Relaxed surfaces of HfV3O9 (P21/c)

Miller indices refer to the conventional cell with roughly a = 9.0 Å, b = 10.3 Å, c = 7.9 Å, beta = 90.5°. A slab's termination, or an adsorbate's site, needn't be the most stable one. Unless it was free, the lattice is the bulk crystal's, which may come from another functional.

A (110) slab with H added as an adsorbate (HHf8O72V24, net moment 9 μB), relaxed in r2SCAN+U with the first 30 atoms held:
105
Lattice="7.7854 0 0 -0.0229 13.6256 0 0 0 26.9064" pbc="T T F"
O 3.888 13.138 6.141
O 7.751 6.34 6.272
O 0.011 12.793 6.319
O 5.624 10.865 6.421
O 6.135 4.198 6.53
O 2.197 10.835 6.499
O 1.702 4.247 6.598
O 4.01 5.893 6.596
O 5.607 8.026 6.606
O 2.185 7.943 6.703
Hf 1.979 12.93 6.733
Hf 5.809 12.942 6.704
O 1.725 1.383 6.841
O 6.119 1.377 6.798
V 1.492 6.134 6.787
V 5.606 6.073 6.763
V 6.038 9.497 7.313
V 1.739 9.459 7.361
V 2.178 2.873 7.503
O 3.918 2.89 7.532
V 5.668 2.866 7.466
O 0 9.473 7.468
O 1.369 6.018 8.65
O 6.039 5.986 8.588
O 2.185 12.778 8.736
O 5.574 12.78 8.698
O 5.433 9.677 8.892
O 2.276 9.634 8.957
O 1.696 2.994 9.118
O 6.161 3.024 9.075
O 3.768 6.125 10.051
V 2.029 6.119 10.202
V 5.518 6.107 10.173
V 1.702 13.071 10.339
V 6.011 13.08 10.316
O 7.748 13.171 10.321
O 5.521 0.947 10.802
O 3.827 3.126 10.803
O 6.046 7.543 10.787
O 7.734 9.914 10.764
O 2.282 0.902 10.888
O 1.559 7.539 10.897
Hf 5.77 9.629 10.887
V 6.182 2.815 10.992
V 2.247 2.869 10.967
Hf 1.914 9.62 10.951
O 7.762 2.574 11.213
O 1.627 4.81 11.316
O 6.103 4.832 11.254
O 3.845 9.32 11.318
O 2.111 11.753 11.404
O 5.513 11.76 11.361
O 5.611 2.866 12.941
O 2.165 2.828 13.026
O 3.855 5.336 13.04
O 6.007 9.711 13.121
O 1.669 9.705 13.171
O 7.759 11.935 13.175
Hf 5.703 4.881 13.403
V 1.548 11.735 13.441
V 5.411 11.659 13.444
Hf 2.02 4.911 13.472
O 6.218 6.948 13.468
O 5.43 13.57 13.464
O 1.568 6.954 13.585
O 3.829 11.406 13.614
O 2.164 13.586 13.614
O 7.737 1.401 13.998
O 7.75 4.589 13.987
V 5.933 1.424 14.087
V 1.635 1.461 14.09
V 2.181 8.385 14.191
V 5.665 8.357 14.157
O 3.924 8.253 14.29
H 7.731 4.713 14.956
O 1.516 11.524 15.343
O 5.99 11.565 15.29
O 5.366 4.905 15.413
O 2.321 4.876 15.478
O 2.038 1.793 15.725
O 5.567 1.826 15.732
O 6.288 8.508 15.725
O 1.695 8.555 15.787
O 7.704 5.042 16.739
V 2.022 11.684 16.942
O 3.772 11.667 16.867
V 5.512 11.685 16.899
V 5.951 5.086 17.004
V 1.668 5.053 17.051
V 6.203 8.433 17.588
V 2.096 8.486 17.618
O 1.57 13.166 17.619
O 5.965 13.164 17.579
Hf 1.867 1.603 17.705
Hf 5.719 1.622 17.693
O 5.544 6.588 17.682
O 2.055 6.518 17.776
O 3.698 8.628 17.789
O 5.988 10.295 17.798
O 5.528 3.75 17.921
O 1.568 10.335 17.875
O 2.045 3.71 17.975
O 7.684 1.763 18.142
O 7.732 8.207 18.088
O 3.794 1.443 18.265

A (110) slab with H added as an adsorbate (HHf8O72V24, net moment 9 μB), relaxed in r2SCAN+U with the first 30 atoms held:
105
Lattice="7.7854 0 0 -0.0229 13.6256 0 0 0 26.9064" pbc="T T F"
O 3.888 13.138 6.141
O 7.751 6.34 6.272
O 0.011 12.793 6.319
O 5.624 10.865 6.421
O 6.135 4.198 6.53
O 2.197 10.835 6.499
O 1.702 4.247 6.598
O 4.01 5.893 6.596
O 5.607 8.026 6.606
O 2.185 7.943 6.703
Hf 1.979 12.93 6.733
Hf 5.809 12.942 6.704
O 1.725 1.383 6.841
O 6.119 1.377 6.798
V 1.492 6.134 6.787
V 5.606 6.073 6.763
V 6.038 9.497 7.313
V 1.739 9.459 7.361
V 2.178 2.873 7.503
O 3.918 2.89 7.532
V 5.668 2.866 7.466
O 0 9.473 7.468
O 1.369 6.018 8.65
O 6.039 5.986 8.588
O 2.185 12.778 8.736
O 5.574 12.78 8.698
O 5.433 9.677 8.892
O 2.276 9.634 8.957
O 1.696 2.994 9.118
O 6.161 3.024 9.075
O 3.769 6.116 10.058
V 2.026 6.117 10.206
V 5.517 6.103 10.176
V 1.699 13.082 10.332
V 6.013 13.086 10.31
O 7.748 13.201 10.309
O 7.727 9.932 10.728
O 5.502 0.948 10.805
O 3.842 3.125 10.809
O 6.037 7.541 10.793
O 2.285 0.915 10.881
O 1.562 7.539 10.899
Hf 5.768 9.634 10.898
V 6.159 2.809 10.971
V 2.259 2.873 10.959
Hf 1.901 9.63 10.964
O 7.732 2.563 11.228
O 1.628 4.801 11.318
O 6.094 4.819 11.262
O 3.838 9.336 11.298
O 2.105 11.771 11.396
O 5.523 11.783 11.362
O 2.17 2.79 13.019
O 5.596 2.814 12.978
O 3.86 5.239 13.039
O 1.648 9.78 13.149
O 5.999 9.77 13.11
O 7.757 12.029 13.166
Hf 5.729 4.966 13.426
V 1.537 11.735 13.432
V 5.434 11.673 13.444
O 5.412 0.04 13.529
Hf 1.999 4.967 13.497
O 6.232 6.929 13.486
O 1.538 6.907 13.592
O 3.846 11.471 13.592
O 2.212 13.622 13.614
O 7.732 1.331 14.023
O 7.751 4.44 13.992
V 1.679 1.475 14.08
V 5.999 1.485 14.055
V 5.644 8.385 14.148
O 3.938 8.274 14.239
V 2.16 8.4 14.166
H 7.736 4.525 14.965
O 1.511 11.524 15.33
O 6.027 11.578 15.265
O 5.375 4.877 15.413
O 2.331 4.866 15.491
O 2.074 1.795 15.703
O 5.555 1.794 15.665
O 6.24 8.54 15.74
O 1.725 8.541 15.826
O 7.716 4.99 16.75
O 3.786 11.71 16.813
V 2.041 11.685 16.924
V 5.527 11.699 16.874
V 5.965 5.057 17.007
V 1.678 5.045 17.066
V 6.136 8.439 17.582
V 2.145 8.48 17.592
O 1.579 13.174 17.602
O 5.991 13.185 17.554
Hf 1.884 1.596 17.701
Hf 5.729 1.607 17.674
O 5.557 6.541 17.684
O 2.054 6.507 17.793
O 3.773 8.599 17.756
O 5.986 10.344 17.79
O 5.525 3.711 17.911
O 1.632 10.341 17.871
O 2.069 3.692 17.981
O 7.693 1.767 18.105
O 7.672 8.243 18.078
O 3.812 1.424 18.249

A (110) slab with H added as an adsorbate (HHf8O72V24, net moment 9 μB), relaxed in r2SCAN+U with the first 30 atoms held:
105
Lattice="7.7854 0 0 -0.0229 13.6256 0 0 0 26.9064" pbc="T T F"
O 3.888 13.138 6.141
O 7.751 6.34 6.272
O 0.011 12.793 6.319
O 5.624 10.865 6.421
O 6.135 4.198 6.53
O 2.197 10.835 6.499
O 1.702 4.247 6.598
O 4.01 5.893 6.596
O 5.607 8.026 6.606
O 2.185 7.943 6.703
Hf 1.979 12.93 6.733
Hf 5.809 12.942 6.704
O 1.725 1.383 6.841
O 6.119 1.377 6.798
V 1.492 6.134 6.787
V 5.606 6.073 6.763
V 6.038 9.497 7.313
V 1.739 9.459 7.361
V 2.178 2.873 7.503
O 3.918 2.89 7.532
V 5.668 2.866 7.466
O 0 9.473 7.468
O 1.369 6.018 8.65
O 6.039 5.986 8.588
O 2.185 12.778 8.736
O 5.574 12.78 8.698
O 5.433 9.677 8.892
O 2.276 9.634 8.957
O 1.696 2.994 9.118
O 6.161 3.024 9.075
O 3.767 6.186 10.004
V 2.038 6.136 10.197
V 5.509 6.12 10.172
V 1.694 13.088 10.329
V 6.009 13.092 10.312
O 7.744 13.214 10.314
O 5.494 0.948 10.804
O 3.853 3.099 10.803
O 6.061 7.552 10.807
O 7.738 9.955 10.77
O 2.285 0.916 10.865
V 2.267 2.883 10.949
O 1.552 7.539 10.948
Hf 5.781 9.621 10.897
V 6.146 2.825 10.972
Hf 1.909 9.604 10.961
O 7.715 2.559 11.225
O 1.672 4.797 11.245
O 6.023 4.816 11.22
O 3.849 9.38 11.331
O 2.089 11.772 11.408
O 5.537 11.791 11.379
O 2.162 2.826 13.015
O 5.578 2.82 13.006
O 3.827 5.277 13.024
O 6.019 9.813 13.142
O 1.674 9.8 13.189
O 7.759 12.026 13.229
V 5.424 11.702 13.446
V 1.559 11.795 13.396
O 2.2 0.054 13.541
O 5.483 0.05 13.528
Hf 1.893 5.014 13.473
Hf 5.754 4.998 13.455
O 6.139 7.037 13.522
O 7.722 4.673 13.571
O 3.83 11.528 13.572
O 1.609 7.062 13.761
O 7.743 1.441 14.123
V 1.694 1.532 14.083
V 6.003 1.519 14.078
V 5.675 8.471 14.232
V 2.195 8.528 14.298
O 3.929 8.438 14.399
O 5.887 11.562 15.337
O 1.619 11.683 15.33
O 2.239 4.73 15.435
O 5.373 4.922 15.45
O 2.17 1.793 15.7
O 5.504 1.79 15.682
O 6.305 8.56 15.781
O 1.717 8.79 15.878
O 7.683 5.124 16.875
V 2.024 11.736 16.939
V 1.646 5.051 16.994
V 5.945 5.109 17.034
V 5.481 11.639 16.966
O 3.718 11.417 17.091
O 2.149 6.539 17.535
O 1.671 13.229 17.548
O 5.89 13.153 17.577
Hf 5.728 1.65 17.676
Hf 1.923 1.72 17.69
O 5.494 6.603 17.713
V 6.304 8.364 17.703
V 1.79 8.452 17.768
O 5.538 3.716 17.912
O 6.177 10.342 17.853
O 1.124 10.488 17.892
O 2.072 3.738 17.99
H 0.151 10.544 18.043
O 7.71 1.723 18.061
O 3.82 1.444 18.274
O 0.068 8.134 18.464
O 3.144 8.794 18.538

A (110) slab with H added as an adsorbate (HHf8O72V24, net moment 9 μB), relaxed in r2SCAN+U with the first 30 atoms held:
105
Lattice="7.7854 0 0 -0.0229 13.6256 0 0 0 26.9064" pbc="T T F"
O 3.888 13.138 6.141
O 7.751 6.34 6.272
O 0.011 12.793 6.319
O 5.624 10.865 6.421
O 6.135 4.198 6.53
O 2.197 10.835 6.499
O 1.702 4.247 6.598
O 4.01 5.893 6.596
O 5.607 8.026 6.606
O 2.185 7.943 6.703
Hf 1.979 12.93 6.733
Hf 5.809 12.942 6.704
O 1.725 1.383 6.841
O 6.119 1.377 6.798
V 1.492 6.134 6.787
V 5.606 6.073 6.763
V 6.038 9.497 7.313
V 1.739 9.459 7.361
V 2.178 2.873 7.503
O 3.918 2.89 7.532
V 5.668 2.866 7.466
O 0 9.473 7.468
O 1.369 6.018 8.65
O 6.039 5.986 8.588
O 2.185 12.778 8.736
O 5.574 12.78 8.698
O 5.433 9.677 8.892
O 2.276 9.634 8.957
O 1.696 2.994 9.118
O 6.161 3.024 9.075
O 3.768 6.178 10.034
V 2.032 6.134 10.205
V 5.512 6.117 10.173
V 1.696 13.084 10.331
V 6.011 13.089 10.309
O 7.746 13.206 10.315
O 7.728 9.965 10.747
O 5.501 0.949 10.794
O 3.853 3.101 10.798
O 6.06 7.549 10.804
O 2.284 0.912 10.873
O 1.542 7.543 10.931
Hf 5.772 9.621 10.895
V 6.161 2.816 10.967
V 2.269 2.882 10.954
Hf 1.897 9.613 10.964
O 7.733 2.559 11.213
O 6.051 4.816 11.225
O 1.687 4.806 11.287
O 3.838 9.371 11.316
O 2.091 11.774 11.413
O 5.518 11.788 11.37
O 2.176 2.776 13.019
O 5.6 2.797 12.978
O 3.865 5.16 13.112
O 6.001 9.802 13.119
O 1.644 9.811 13.181
O 7.758 12.043 13.208
Hf 5.823 4.973 13.438
V 5.409 11.697 13.42
V 1.546 11.761 13.406
O 5.431 0.05 13.5
Hf 1.924 4.967 13.523
O 6.186 7.002 13.509
O 2.226 0.012 13.597
O 3.823 11.496 13.602
O 7.768 4.551 13.655
O 1.616 6.975 13.7
O 7.733 1.363 14.077
V 1.68 1.493 14.078
V 5.995 1.497 14.055
V 5.652 8.439 14.188
V 2.165 8.467 14.243
O 3.962 8.364 14.337
O 5.962 11.627 15.277
O 5.478 4.826 15.438
O 1.538 11.586 15.37
O 2.27 4.878 15.561
O 2.117 1.808 15.704
O 5.508 1.79 15.665
O 6.304 8.585 15.765
O 1.855 8.654 15.968
V 2.043 11.695 16.943
V 5.532 11.724 16.896
V 5.974 5.079 17.026
O 7.737 5.183 16.994
O 3.747 11.553 16.974
V 1.68 5.091 17.118
O 5.415 6.558 17.597
V 6.013 8.44 17.594
O 1.609 13.169 17.569
O 5.946 13.21 17.565
Hf 1.895 1.67 17.679
Hf 5.714 1.665 17.658
V 2.34 8.395 17.679
O 6.165 10.433 17.775
O 5.53 3.721 17.939
O 2.205 6.565 17.855
O 3.949 8.735 17.939
O 2.067 3.711 18.008
O 1.466 10.287 18.022
O 7.7 1.745 18.063
H 0.503 10.171 18.145
O 3.802 1.425 18.249
O 7.448 8.207 18.304

A (110) slab with H added as an adsorbate (HHf8O72V24, net moment 9 μB), relaxed in r2SCAN+U with the first 30 atoms held:
105
Lattice="7.7854 0 0 -0.0229 13.6256 0 0 0 26.9064" pbc="T T F"
O 3.888 13.138 6.141
O 7.751 6.34 6.272
O 0.011 12.793 6.319
O 5.624 10.865 6.421
O 6.135 4.198 6.53
O 2.197 10.835 6.499
O 1.702 4.247 6.598
O 4.01 5.893 6.596
O 5.607 8.026 6.606
O 2.185 7.943 6.703
Hf 1.979 12.93 6.733
Hf 5.809 12.942 6.704
O 1.725 1.383 6.841
O 6.119 1.377 6.798
V 1.492 6.134 6.787
V 5.606 6.073 6.763
V 6.038 9.497 7.313
V 1.739 9.459 7.361
V 2.178 2.873 7.503
O 3.918 2.89 7.532
V 5.668 2.866 7.466
O 0 9.473 7.468
O 1.369 6.018 8.65
O 6.039 5.986 8.588
O 2.185 12.778 8.736
O 5.574 12.78 8.698
O 5.433 9.677 8.892
O 2.276 9.634 8.957
O 1.696 2.994 9.118
O 6.161 3.024 9.075
O 3.771 6.184 10.057
V 2.03 6.135 10.204
V 5.516 6.122 10.176
V 1.698 13.081 10.332
V 6.011 13.086 10.31
O 7.746 13.199 10.316
O 7.732 9.959 10.741
O 5.5 0.946 10.798
O 3.846 3.108 10.803
O 6.067 7.55 10.804
O 2.282 0.912 10.873
O 1.531 7.548 10.901
Hf 5.776 9.631 10.902
V 6.151 2.811 10.967
V 2.262 2.88 10.955
Hf 1.903 9.619 10.959
O 7.725 2.567 11.209
O 1.672 4.813 11.296
O 6.032 4.823 11.256
O 3.842 9.347 11.312
O 2.102 11.769 11.405
O 5.511 11.788 11.368
O 2.136 2.771 13.006
O 5.589 2.772 12.966
O 6.004 9.816 13.121
O 3.831 5.069 13.222
O 1.646 9.772 13.168
O 7.752 12.029 13.187
Hf 5.798 4.949 13.442
V 5.41 11.678 13.429
V 1.539 11.754 13.418
O 5.417 0.035 13.535
Hf 1.866 4.953 13.521
O 6.125 6.949 13.531
O 2.218 0.009 13.594
O 1.607 6.988 13.588
O 3.823 11.483 13.595
O 7.721 4.499 13.736
O 7.72 1.335 14.088
V 1.667 1.486 14.079
V 5.987 1.488 14.057
V 2.174 8.441 14.217
V 5.66 8.433 14.192
O 3.875 8.389 14.341
O 1.542 11.577 15.328
O 5.97 11.568 15.297
O 5.454 4.905 15.528
O 2.145 4.902 15.554
O 2.111 1.824 15.696
O 5.493 1.833 15.659
O 1.638 8.576 15.83
O 6.227 8.55 15.857
O 3.775 11.641 16.926
V 2.013 11.73 16.933
V 5.505 11.707 16.899
V 1.631 5.112 17.142
V 5.93 5.115 17.096
O 7.632 5.309 17.13
O 5.961 13.209 17.531
Hf 5.707 1.618 17.636
V 1.984 8.551 17.641
V 6.242 8.566 17.647
O 1.577 13.229 17.597
Hf 1.875 1.648 17.673
O 2.24 6.534 17.805
O 5.285 6.707 17.813
O 5.507 3.751 17.932
H 4.317 6.843 17.891
O 3.578 8.749 17.944
O 1.467 10.424 17.852
O 6.068 10.385 17.866
O 2.031 3.731 18.01
O 7.667 1.808 18.051
O 3.801 1.472 18.243
O -0.009 8.199 18.176

A (110) slab with H added as an adsorbate (HHf8O72V24, net moment 9 μB), relaxed in r2SCAN+U with the first 30 atoms held:
105
Lattice="7.7854 0 0 -0.0229 13.6256 0 0 0 26.9064" pbc="T T F"
O 3.888 13.138 6.141
O 7.751 6.34 6.272
O 0.011 12.793 6.319
O 5.624 10.865 6.421
O 6.135 4.198 6.53
O 2.197 10.835 6.499
O 1.702 4.247 6.598
O 4.01 5.893 6.596
O 5.607 8.026 6.606
O 2.185 7.943 6.703
Hf 1.979 12.93 6.733
Hf 5.809 12.942 6.704
O 1.725 1.383 6.841
O 6.119 1.377 6.798
V 1.492 6.134 6.787
V 5.606 6.073 6.763
V 6.038 9.497 7.313
V 1.739 9.459 7.361
V 2.178 2.873 7.503
O 3.918 2.89 7.532
V 5.668 2.866 7.466
O 0 9.473 7.468
O 1.369 6.018 8.65
O 6.039 5.986 8.588
O 2.185 12.778 8.736
O 5.574 12.78 8.698
O 5.433 9.677 8.892
O 2.276 9.634 8.957
O 1.696 2.994 9.118
O 6.161 3.024 9.075
O 3.764 6.206 10
V 2.034 6.14 10.199
V 5.503 6.126 10.169
V 1.697 13.082 10.334
V 6.01 13.091 10.312
O 7.745 13.199 10.313
O 5.501 0.948 10.808
O 3.85 3.089 10.813
O 6.067 7.555 10.804
O 7.739 9.95 10.785
O 2.274 0.914 10.875
O 1.541 7.545 10.939
Hf 5.779 9.62 10.889
V 6.144 2.827 10.973
V 2.262 2.884 10.955
Hf 1.914 9.607 10.962
O 7.713 2.567 11.231
O 1.682 4.797 11.243
O 6.004 4.816 11.208
O 3.853 9.365 11.352
O 2.102 11.772 11.409
O 5.53 11.79 11.377
O 2.158 2.831 13.032
O 5.581 2.841 13.019
O 3.825 5.296 13.027
O 6.047 9.809 13.138
O 1.694 9.799 13.197
O 7.74 12.028 13.19
V 5.45 11.723 13.445
V 1.534 11.792 13.423
O 5.473 0.064 13.538
O 7.716 4.745 13.514
Hf 1.898 4.999 13.498
Hf 5.744 4.995 13.45
O 6.143 7.075 13.488
O 2.191 0.045 13.564
O 3.865 11.521 13.598
O 1.709 7.087 13.696
V 1.688 1.527 14.099
V 5.996 1.532 14.092
O 7.734 1.453 14.138
V 5.744 8.487 14.23
V 2.268 8.533 14.277
O 4.024 8.486 14.471
O 1.549 11.635 15.314
O 5.967 11.572 15.326
O 5.383 4.992 15.437
O 2.098 4.782 15.468
O 2.153 1.787 15.711
O 5.493 1.818 15.688
O 6.525 8.55 15.764
O 1.768 8.705 15.857
O 3.771 11.536 16.942
V 1.997 11.727 16.942
V 5.481 11.686 16.928
V 1.558 5.12 17.063
V 5.843 5.138 17.071
O 7.646 5.416 17.058
O 2.294 6.548 17.606
V 6.507 8.574 17.605
O 1.624 13.225 17.62
O 5.881 13.178 17.564
Hf 1.877 1.68 17.709
Hf 5.699 1.68 17.694
V 1.976 8.507 17.74
O 5.43 6.933 17.762
O 6.073 10.285 17.848
O 1.388 10.445 17.827
O 1.943 3.739 17.978
O 5.569 3.733 17.977
H 4.508 7.139 18.018
O 7.663 1.723 18.085
O 3.791 1.483 18.289
O 0.145 8.146 18.368
O 3.416 8.753 18.401

A (110) slab with H added as an adsorbate (HHf8O72V24, net moment 9 μB), relaxed in r2SCAN+U with the first 30 atoms held:
105
Lattice="7.7854 0 0 -0.0229 13.6256 0 0 0 26.9064" pbc="T T F"
O 3.888 13.138 6.141
O 7.751 6.34 6.272
O 0.011 12.793 6.319
O 5.624 10.865 6.421
O 6.135 4.198 6.53
O 2.197 10.835 6.499
O 1.702 4.247 6.598
O 4.01 5.893 6.596
O 5.607 8.026 6.606
O 2.185 7.943 6.703
Hf 1.979 12.93 6.733
Hf 5.809 12.942 6.704
O 1.725 1.383 6.841
O 6.119 1.377 6.798
V 1.492 6.134 6.787
V 5.606 6.073 6.763
V 6.038 9.497 7.313
V 1.739 9.459 7.361
V 2.178 2.873 7.503
O 3.918 2.89 7.532
V 5.668 2.866 7.466
O 0 9.473 7.468
O 1.369 6.018 8.65
O 6.039 5.986 8.588
O 2.185 12.778 8.736
O 5.574 12.78 8.698
O 5.433 9.677 8.892
O 2.276 9.634 8.957
O 1.696 2.994 9.118
O 6.161 3.024 9.075
O 3.767 6.186 10.034
V 2.031 6.134 10.202
V 5.51 6.124 10.172
V 1.699 13.079 10.333
V 6.012 13.087 10.311
O 7.747 13.197 10.313
O 5.504 0.946 10.807
O 3.849 3.103 10.804
O 6.063 7.553 10.799
O 7.735 9.941 10.77
O 2.282 0.911 10.873
O 1.537 7.541 10.923
Hf 5.774 9.629 10.898
V 6.148 2.819 10.972
V 2.264 2.877 10.954
Hf 1.91 9.611 10.961
O 7.719 2.566 11.219
O 6.028 4.826 11.241
O 1.67 4.802 11.271
O 3.847 9.345 11.331
O 2.104 11.764 11.401
O 5.527 11.785 11.37
O 2.151 2.799 13.017
O 5.581 2.816 12.985
O 3.828 5.192 13.124
O 6.018 9.794 13.138
O 1.67 9.772 13.187
O 7.75 12.02 13.18
Hf 5.777 4.991 13.432
V 1.54 11.769 13.423
O 5.445 0.053 13.537
Hf 1.879 4.968 13.497
O 6.148 7.021 13.508
V 5.439 11.7 13.452
O 2.201 0.027 13.568
O 3.849 11.504 13.585
O 7.713 4.6 13.655
O 1.639 7.028 13.652
O 7.726 1.4 14.107
V 1.677 1.503 14.088
V 5.99 1.517 14.067
V 5.682 8.46 14.227
V 2.2 8.478 14.26
O 3.94 8.419 14.417
O 1.563 11.623 15.312
O 5.978 11.576 15.302
O 2.141 4.765 15.489
O 5.403 4.98 15.494
O 2.131 1.789 15.705
O 5.488 1.845 15.662
O 1.673 8.637 15.833
O 6.348 8.559 15.762
O 3.781 11.56 16.945
V 2.025 11.733 16.934
V 5.513 11.691 16.92
O 7.596 5.325 17.043
V 1.599 5.063 17.067
V 5.893 5.173 17.073
O 5.924 13.221 17.545
Hf 5.704 1.62 17.648
O 2.229 6.485 17.636
O 1.613 13.235 17.623
Hf 1.876 1.643 17.695
V 1.893 8.525 17.733
V 6.438 8.547 17.687
O 5.331 6.8 17.809
O 1.415 10.455 17.812
O 5.492 3.795 17.887
O 6.109 10.394 17.857
O 1.993 3.728 18.007
O 7.659 1.813 18.054
H 4.407 6.994 18.08
O 3.803 1.511 18.266
O 0.18 8.175 18.441
O 3.36 8.67 18.392

A (110) slab with H added as an adsorbate (HHf8O72V24, net moment 9 μB), relaxed in r2SCAN+U with the first 30 atoms held:
105
Lattice="7.7854 0 0 -0.0229 13.6256 0 0 0 26.9064" pbc="T T F"
O 3.888 13.138 6.141
O 7.751 6.34 6.272
O 0.011 12.793 6.319
O 5.624 10.865 6.421
O 6.135 4.198 6.53
O 2.197 10.835 6.499
O 1.702 4.247 6.598
O 4.01 5.893 6.596
O 5.607 8.026 6.606
O 2.185 7.943 6.703
Hf 1.979 12.93 6.733
Hf 5.809 12.942 6.704
O 1.725 1.383 6.841
O 6.119 1.377 6.798
V 1.492 6.134 6.787
V 5.606 6.073 6.763
V 6.038 9.497 7.313
V 1.739 9.459 7.361
V 2.178 2.873 7.503
O 3.918 2.89 7.532
V 5.668 2.866 7.466
O 0 9.473 7.468
O 1.369 6.018 8.65
O 6.039 5.986 8.588
O 2.185 12.778 8.736
O 5.574 12.78 8.698
O 5.433 9.677 8.892
O 2.276 9.634 8.957
O 1.696 2.994 9.118
O 6.161 3.024 9.075
O 3.771 6.175 10.055
V 2.029 6.135 10.207
V 5.516 6.116 10.176
V 1.697 13.087 10.331
V 6.012 13.09 10.308
O 7.744 13.214 10.316
O 7.725 9.965 10.744
O 5.497 0.951 10.79
O 3.851 3.108 10.806
O 6.061 7.55 10.802
O 2.288 0.916 10.867
O 1.539 7.551 10.91
Hf 5.77 9.623 10.896
V 6.158 2.817 10.965
V 2.266 2.885 10.952
Hf 1.895 9.624 10.962
O 7.73 2.558 11.211
O 6.047 4.822 11.247
O 1.681 4.813 11.301
O 3.836 9.365 11.315
O 2.089 11.778 11.411
O 5.524 11.787 11.366
O 2.14 2.753 13.006
O 5.616 2.779 12.973
O 5.997 9.799 13.124
O 3.859 5.049 13.191
O 1.641 9.812 13.167
O 7.745 12.032 13.216
V 1.536 11.749 13.422
V 5.431 11.692 13.423
O 5.463 0.055 13.483
Hf 1.898 4.966 13.546
Hf 5.826 4.976 13.467
O 6.167 6.992 13.505
O 2.2 0.02 13.578
O 1.6 6.954 13.612
O 3.842 11.515 13.589
O 7.751 4.494 13.719
V 1.678 1.492 14.085
V 5.992 1.498 14.059
O 7.727 1.375 14.215
V 2.146 8.444 14.205
V 5.629 8.436 14.188
O 3.939 8.367 14.324
O 5.969 11.642 15.293
O 1.576 11.577 15.357
O 5.489 4.909 15.493
O 5.384 1.798 15.646
O 2.225 4.927 15.589
O 2.227 1.811 15.694
O 6.255 8.587 15.768
O 1.751 8.57 15.9
V 5.533 11.813 16.901
O 3.785 11.955 16.931
V 2.038 11.781 16.955
V 5.962 5.093 17.092
O 7.712 5.069 17.106
V 1.677 5.099 17.169
Hf 1.987 1.615 17.632
Hf 5.612 1.629 17.597
V 2.203 8.524 17.638
V 6.05 8.49 17.607
O 1.445 13.277 17.607
O 6.13 13.301 17.561
O 5.479 6.581 17.708
O 3.839 8.686 17.825
O 5.956 10.445 17.777
O 2.119 6.57 17.868
O 1.674 10.415 17.874
O 2.069 3.663 18.034
O 5.519 3.676 17.966
O 7.685 1.995 18.2
O 7.553 8.306 18.183
O 3.807 1.363 18.267
H 7.689 2.931 18.447

A (110) slab with H added as an adsorbate (HHf8O72V24, net moment 9 μB), relaxed in r2SCAN+U with the first 30 atoms held:
105
Lattice="7.7854 0 0 -0.0229 13.6256 0 0 0 26.9064" pbc="T T F"
O 3.888 13.138 6.141
O 7.751 6.34 6.272
O 0.011 12.793 6.319
O 5.624 10.865 6.421
O 6.135 4.198 6.53
O 2.197 10.835 6.499
O 1.702 4.247 6.598
O 4.01 5.893 6.596
O 5.607 8.026 6.606
O 2.185 7.943 6.703
Hf 1.979 12.93 6.733
Hf 5.809 12.942 6.704
O 1.725 1.383 6.841
O 6.119 1.377 6.798
V 1.492 6.134 6.787
V 5.606 6.073 6.763
V 6.038 9.497 7.313
V 1.739 9.459 7.361
V 2.178 2.873 7.503
O 3.918 2.89 7.532
V 5.668 2.866 7.466
O 0 9.473 7.468
O 1.369 6.018 8.65
O 6.039 5.986 8.588
O 2.185 12.778 8.736
O 5.574 12.78 8.698
O 5.433 9.677 8.892
O 2.276 9.634 8.957
O 1.696 2.994 9.118
O 6.161 3.024 9.075
O 3.771 6.187 10.026
V 2.035 6.14 10.199
V 5.513 6.118 10.173
V 1.7 13.08 10.338
V 6.012 13.083 10.313
O 7.747 13.195 10.319
O 5.506 0.943 10.8
O 3.861 3.105 10.794
O 6.062 7.549 10.804
O 7.728 9.943 10.777
O 2.278 0.912 10.882
O 1.539 7.55 10.912
Hf 5.77 9.621 10.888
V 6.158 2.818 10.971
V 2.275 2.891 10.957
Hf 1.906 9.616 10.953
O 7.729 2.562 11.216
O 6.044 4.821 11.233
O 1.681 4.814 11.275
O 3.842 9.356 11.335
O 2.079 11.761 11.417
O 5.525 11.776 11.374
O 5.607 2.825 12.98
O 2.157 2.856 12.992
O 3.851 5.267 13.106
O 6.011 9.762 13.137
O 1.661 9.739 13.185
O 7.727 11.95 13.248
Hf 5.786 4.945 13.434
V 5.43 11.696 13.442
O 5.474 0.01 13.489
Hf 1.922 4.933 13.504
O 6.151 7.024 13.505
V 1.529 11.747 13.451
O 1.624 7.022 13.61
O 3.852 11.449 13.606
O 2.18 13.543 13.553
O 7.745 4.675 13.685
V 1.714 1.459 14.006
V 6.012 1.484 14.044
O 7.702 1.413 14.17
V 2.177 8.446 14.237
V 5.653 8.437 14.203
O 3.919 8.377 14.385
O 5.931 11.598 15.338
O 1.572 11.558 15.383
O 2.259 4.886 15.54
O 5.412 4.909 15.463
O 2.158 1.735 15.735
O 5.398 1.766 15.657
O 1.647 8.584 15.834
O 6.306 8.571 15.767
V 5.508 11.75 16.945
O 7.685 5.047 16.962
V 5.944 5.087 17.044
V 2.009 11.748 16.988
O 3.766 11.864 17.001
V 1.65 5.054 17.101
Hf 1.958 1.583 17.617
Hf 5.599 1.602 17.585
V 6.167 8.448 17.613
V 2.087 8.493 17.641
O 6.087 13.24 17.59
O 5.516 6.605 17.694
O 1.428 13.218 17.661
O 2.058 6.531 17.81
O 3.69 8.655 17.815
O 5.949 10.348 17.813
O 5.523 3.686 17.931
O 1.589 10.377 17.888
O 2.011 3.658 18.014
O 7.691 8.257 18.143
O 7.653 1.949 18.232
O 3.798 1.365 18.26
H 7.667 2.873 18.518
